Relaxed point defects in NbTi4N5 (I4/m)

Each is one defect in a periodic cell, named by the atoms that it adds and removes. Nearby atoms may have rearranged, and its site needn't be the most stable one. Unless it was free, the lattice is the bulk crystal's, which may come from another functional.

One interstitial H atom (HN10Nb2Ti8), relaxed in r2SCAN with the lattice free:
21
Lattice="-3.394 -3.3757 -2.1241 6.8081 -0.0406 4.2806 -17.0547 3.4566 -2.118" pbc="T T T"
N -10.922 -1.25 -2.106
N -13.571 0.069 -2.133
N -16.331 1.329 -2.138
Nb -17.071 3.376 -2.133
Ti -1.4 -2.511 -0.066
N -8.906 -0.674 0.003
N -2.157 -0.664 -0.042
Nb -6.81 0.032 -0.024
N -11.566 0.742 0
N -4.749 0.704 -0.038
Ti -9.513 1.319 0.04
Ti -12.078 2.789 -0.036
Ti -4.17 -1.38 0.186
Ti -7.535 2.096 2.047
Ti 0.64 -2.126 2.095
N 2.658 -1.387 2.076
Ti -2.05 -0.689 2.126
N -0.003 -0.012 2.115
Ti -4.772 0.737 2.149
N -2.73 1.305 2.133
H 3.091 -0.674 2.686
